Relaxed surfaces of GaCu3S4 (P-43m)

Miller indices refer to the conventional cell with roughly a = 5.2 Å. A slab's termination, or an adsorbate's site, needn't be the most stable one. Unless it was free, the lattice is the bulk crystal's, which may come from another functional.

A (110) slab (9 Cu, 3 Ga and 12 S atoms), relaxed in r2SCAN with the first 8 atoms held:
24
Lattice="5.2351 0 0 0 7.4035 0 0 0 23.409" pbc="T T F"
Ga 0 0 10.772
S 3.916 1.865 10.772
Cu 0 3.702 10.772
S 3.916 5.538 10.772
S 1.319 0 12.637
Cu 2.618 1.851 12.623
S 1.319 3.702 12.608
Cu 2.618 5.553 12.623
S 3.934 1.852 6.882
S 3.934 5.551 6.882
Cu 4.923 0 7.521
Ga 4.927 3.702 7.531
Cu 2.704 1.825 8.805
Cu 2.704 5.578 8.805
S 1.368 0 8.932
S 1.398 3.702 8.973
S 3.968 1.797 14.443
S 3.968 5.607 14.443
Ga 0.028 3.702 14.539
Cu 0.158 0 14.602
Cu 2.321 1.888 15.891
Cu 2.321 5.516 15.891
S 1.424 0 16.408
S 1.229 3.702 16.453

A (331) slab (27 Cu, 9 Ga and 36 S atoms), relaxed in r2SCAN with the first 24 atoms held:
72
Lattice="7.4035 0 0 3.7018 16.1356 0 0 0 24.0602" pbc="T T F"
S 1.865 7.209 10.683
S 5.538 7.209 10.683
S 3.702 15.293 10.701
S 7.404 15.3 10.673
Cu 1.851 0.425 10.985
Cu 5.553 0.425 10.985
Cu 3.702 8.492 10.985
Ga 7.404 8.492 10.985
S 3.702 4.26 11.874
S 7.404 4.253 11.902
S 5.538 12.304 11.884
S 9.269 12.304 11.884
Cu 1.851 5.52 12.186
Cu 5.553 5.52 12.186
Cu 3.702 13.588 12.186
Ga 7.404 13.588 12.186
S 1.836 1.264 13.085
S 5.567 1.264 13.085
S 7.404 9.348 13.104
S 3.702 9.355 13.075
Ga 3.702 2.548 13.387
Cu 7.404 2.548 13.387
Cu 5.553 10.616 13.387
Cu 9.254 10.616 13.387
S 1.853 8.07 6.939
S 5.55 8.07 6.939
S 3.702 16.071 6.961
S 3.702 0.103 7.09
Cu 1.805 0.876 7.732
Cu 5.598 0.876 7.732
Ga 3.702 8.897 7.778
Cu 7.404 8.895 7.757
S 7.404 5.124 8.2
S 5.591 13.189 8.263
S 9.216 13.189 8.263
S 3.702 5.177 8.394
Cu 1.857 6.38 8.501
Cu 5.547 6.38 8.501
Ga 3.702 14.406 8.53
Cu 7.404 14.531 8.499
S 1.877 2.165 9.501
S 5.526 2.165 9.501
S 7.404 10.231 9.501
S 3.702 10.268 9.544
Ga 7.404 3.501 9.728
Cu 5.576 11.539 9.734
Cu 9.231 11.539 9.734
Cu 3.702 3.477 9.761
S 1.8 6.424 14.251
S 5.604 6.424 14.251
S 3.702 14.513 14.256
S 7.404 14.527 14.268
Ga 3.702 7.647 14.638
Cu 5.566 15.78 14.72
Cu 9.241 15.78 14.72
Cu 7.404 7.776 14.762
Ga 3.702 12.532 15.231
Cu 1.856 4.51 15.275
Cu 5.548 4.51 15.275
Cu 7.404 12.603 15.251
S 3.702 3.358 15.549
S 7.404 3.406 15.617
S 5.595 11.445 15.628
S 9.212 11.445 15.628
Cu 3.702 1.361 16.48
Ga 7.404 1.359 16.507
Cu 5.519 9.425 16.509
Cu 9.288 9.425 16.509
S 3.702 8.253 16.814
S 1.853 0.27 16.913
S 5.55 0.27 16.913
S 7.404 8.447 16.863

A (111) slab (12 Cu, 4 Ga and 16 S atoms), relaxed in r2SCAN with the first 16 atoms held:
32
Lattice="7.4035 0 0 3.7018 6.4117 0 0 0 23.969" pbc="T T F"
S 3.702 2.137 10.116
S 7.404 2.154 10.092
S 5.567 5.335 10.092
S 9.24 5.335 10.092
Ga 0 0 10.854
Cu 3.702 0 10.854
Cu 1.851 3.206 10.854
Cu 5.553 3.206 10.854
S 0 0 13.139
S 3.702 0.017 13.115
S 1.865 3.197 13.115
S 5.538 3.197 13.115
Cu 1.851 1.069 13.877
Cu 5.553 1.069 13.877
Cu 3.702 4.274 13.877
Ga 7.404 4.274 13.877
S 1.838 1.061 7.086
S 5.566 1.061 7.086
S 3.702 4.289 7.086
S 7.404 4.274 7.232
Ga 3.702 2.137 7.799
Cu 7.404 2.145 7.799
Cu 5.559 5.339 7.799
Cu 9.248 5.339 7.799
Ga 3.702 2.137 16.217
S 7.404 4.274 16.174
S 1.821 1.051 16.289
S 5.583 1.051 16.289
Cu 7.404 2.156 16.331
S 3.702 4.309 16.289
Cu 5.569 5.334 16.331
Cu 9.238 5.334 16.331

A (221) slab (18 Cu, 6 Ga and 24 S atoms), relaxed in r2SCAN with the first 20 atoms held:
48
Lattice="7.4035 0 0 3.7018 11.1053 0 0 0 24.1774" pbc="T T F"
Cu 1.851 5.553 10.127
Cu 5.553 5.553 10.127
S 1.865 1.224 10.56
S 5.538 1.224 10.56
Cu 3.702 2.468 11
Ga 7.404 2.468 11
S 7.404 9.269 11.426
S 3.702 9.259 11.453
Cu 5.553 10.488 11.872
Cu 9.254 10.488 11.872
S 5.538 6.16 12.305
S 9.269 6.16 12.305
Cu 3.702 7.404 12.745
Ga 7.404 7.404 12.745
S 3.702 3.099 13.171
S 7.404 3.09 13.198
Cu 1.851 4.319 13.617
Cu 5.553 4.319 13.617
S 5.538 11.096 14.05
S 9.269 11.096 14.05
S 1.85 2.379 6.932
S 5.554 2.379 6.932
Ga 3.702 3.129 7.832
Cu 7.404 3.147 7.824
S 3.702 10.451 7.937
S 7.404 10.457 8.13
Cu 1.859 0.55 8.328
Cu 5.544 0.55 8.328
S 5.561 7.372 8.798
S 9.246 7.372 8.798
Ga 3.702 8.599 9.23
Cu 7.404 8.57 9.24
S 3.702 4.35 9.713
S 7.404 4.332 9.675
Ga 3.702 1.225 14.543
Cu 7.404 1.289 14.637
Cu 5.542 9.103 14.868
Cu 9.265 9.103 14.868
S 7.404 7.969 14.984
S 3.702 7.966 15.097
Ga 3.702 5.839 15.672
Cu 7.404 5.919 15.668
S 1.807 4.762 15.977
S 5.597 4.762 15.977
Cu 1.865 2.658 16.627
Cu 5.539 2.658 16.627
S 3.702 1.507 16.789
S 7.404 1.621 16.826
